Relaxed structures: P4/nmm BaHCl(101) on P4/nmm BaHBr(101)

1 cell of BaHCl(101) on 1 of BaHBr(101), with [010] along [010]; the film is strained by +3.4% and +2.5% in the plane and −1.8% along its normal. The learned potential PET-MAD placed the film on the substrate, for up to three pairs of terminations. DFT then relaxed up to 6 Å on each side of the interface, with the rest of the substrate held and the rest of the film rigid, and the same atoms of each slab alone.

The interface (20 Ba, 10 Br, 10 Cl and 20 H atoms), relaxed in r2SCAN+rVV10:
60
Lattice="4.5178 0 0 0 8.6176 0 0 0 50.4" pbc="T T F"
Br 2.263 3.16 6.913
H 2.263 6.653 7.458
Ba 0.006 5.284 8.102
Ba 2.26 0.386 8.655
H 0 7.785 9.251
Br 0.001 2.456 10.038
Br 2.26 5.631 10.663
H 2.258 0.317 11.304
Ba 0 7.73 12.04
Ba 2.259 2.728 12.466
H 0 1.512 13.215
Br 0 4.846 13.815
Br 2.259 7.98 14.538
H 2.259 2.696 15.138
Ba 0 1.481 15.887
Ba 2.259 5.096 16.313
H 0 3.881 17.062
Br 0 7.214 17.662
Br 2.259 1.731 18.385
H 2.259 5.065 18.985
Ba 0 3.849 19.734
Ba 2.255 7.449 20.159
H 4.511 6.241 20.919
Br 4.51 0.954 21.496
Br 2.252 4.117 22.215
H 2.248 7.426 22.828
Ba 4.503 6.233 23.593
Ba 2.247 1.208 23.966
H 4.502 8.611 24.739
Br 4.502 3.349 25.259
Cl 2.237 6.508 26.01
H 2.237 1.176 26.616
Ba 4.492 8.513 27.38
Ba 2.23 3.652 27.692
H 4.487 2.35 28.459
Cl 4.487 5.687 28.978
Cl 2.225 0.203 29.744
H 2.221 3.525 30.305
Ba 4.484 2.231 31.083
Ba 2.219 5.99 31.324
H 4.48 4.698 32.119
Cl 4.477 8.018 32.65
Cl 2.219 2.534 33.409
H 2.216 5.863 33.95
Ba 4.479 4.564 34.737
Ba 2.219 8.315 34.989
H 4.48 7.023 35.784
Cl 4.477 1.726 36.315
Cl 2.219 4.859 37.073
H 2.216 8.188 37.615
Ba 4.479 6.889 38.402
Ba 2.22 2.03 38.676
H 4.478 0.744 39.445
Cl 4.477 4.032 40.021
Cl 2.219 7.209 40.67
H 2.214 1.837 41.414
Ba 4.479 0.562 42.032
Ba 2.223 4.41 42.443
H 4.48 2.967 43.167
Cl 4.481 6.4 43.487

The slab of P4/nmm BaHBr(101) alone (10 Ba, 10 Br and 10 H atoms), relaxed in r2SCAN+rVV10:
30
Lattice="4.5178 0 0 0 8.6176 0 0 0 32" pbc="T T F"
Br 2.263 3.16 6.81
H 2.263 6.653 7.354
Ba 0.006 5.284 7.998
Ba 2.26 0.386 8.551
H 0 7.785 9.148
Br 0.001 2.456 9.935
Br 2.26 5.631 10.559
H 2.258 0.317 11.201
Ba 0 7.73 11.936
Ba 2.259 2.728 12.363
H 0 1.512 13.111
Br 0 4.846 13.711
Br 2.259 7.98 14.434
H 2.259 2.696 15.035
Ba 0 1.481 15.783
Ba 2.259 5.096 16.21
H 0 3.881 16.958
Br 0 7.214 17.559
Br 2.259 1.731 18.282
H 2.259 5.065 18.882
Ba 0 3.849 19.63
Ba 2.259 7.469 20.078
H 0 6.26 20.811
Br 0 0.953 21.45
Br 2.259 4.12 22.063
H 2.258 7.398 22.867
Ba 4.517 6.188 23.454
Ba 2.26 1.306 23.997
H 0 8.52 24.629
Br 0.001 3.412 25.183

The strained slab of P4/nmm BaHCl(101) alone (10 Ba, 10 Cl and 10 H atoms), relaxed in r2SCAN+rVV10:
30
Lattice="4.5178 0 0 0 8.6176 0 0 0 30.72" pbc="T T F"
Cl 2.222 6.482 6.779
H 2.222 1.31 7.085
Ba 4.481 8.46 7.797
Ba 2.222 3.692 8.2
H 4.48 2.427 8.807
Cl 4.479 5.664 9.552
Cl 2.22 0.222 10.207
H 2.22 3.518 10.78
Ba 4.48 2.233 11.546
Ba 2.219 5.99 11.82
H 4.48 4.698 12.614
Cl 4.477 8.018 13.145
Cl 2.219 2.534 13.904
H 2.216 5.863 14.445
Ba 4.479 4.564 15.233
Ba 2.219 8.315 15.484
H 4.48 7.023 16.279
Cl 4.477 1.726 16.81
Cl 2.219 4.859 17.569
H 2.216 8.188 18.11
Ba 4.479 6.889 18.897
Ba 2.22 2.03 19.171
H 4.478 0.744 19.94
Cl 4.477 4.032 20.516
Cl 2.219 7.209 21.165
H 2.214 1.837 21.909
Ba 4.479 0.562 22.527
Ba 2.223 4.41 22.938
H 4.48 2.967 23.662
Cl 4.481 6.4 23.982
